Relaxed crystal structures

Rb4OBr2 (I4/mmm), relaxed in PBE:
{"group": "I4/mmm", "cell": {"a": 5.532, "c": 17.503}, "sites": [["Rb", "4c", 0, 0.5, 0], ["Rb", "4e", 0, 0, 0.1545], ["O", "2a", 0, 0, 0], ["Br", "4e", 0, 0, 0.3576]]}

Rb2ReN3 (Cmcm), relaxed in PBE:
{"group": "Cmcm", "cell": {"a": 12.493, "b": 7.178, "c": 6.172}, "sites": [["Rb", "8g", 0.1534, 0.3034, 0.25], ["Re", "4c", 0, 0.8489, 0.25], ["N", "4a", 0, 0, 0], ["N", "8g", 0.1156, 0.7065, 0.25]]}

Rb3WN3 (C2/m), relaxed in PBE:
{"group": "C2/m", "cell": {"a": 7.602, "b": 12.193, "c": 7.263, "beta": 102.29}, "sites": [["Rb", "4g", 0, 0.2711, 0], ["Rb", "4h", 0, 0.2045, 0.5], ["Rb", "4i", 0.632, 0, 0.3532], ["W", "4i", 0.1564, 0, 0.1486], ["N", "8j", 0.2703, 0.1237, 0.2612], ["N", "4i", 0.1043, 0, 0.8712]]}

RbTiSe2 (R-3m), relaxed in PBE:
{"group": "R-3m", "cell": {"a": 3.877, "c": 23.717}, "sites": [["Rb", "3a", 0, 0, 0], ["Ti", "3b", 0, 0, 0.5], ["Se", "6c", 0, 0, 0.2273]]}
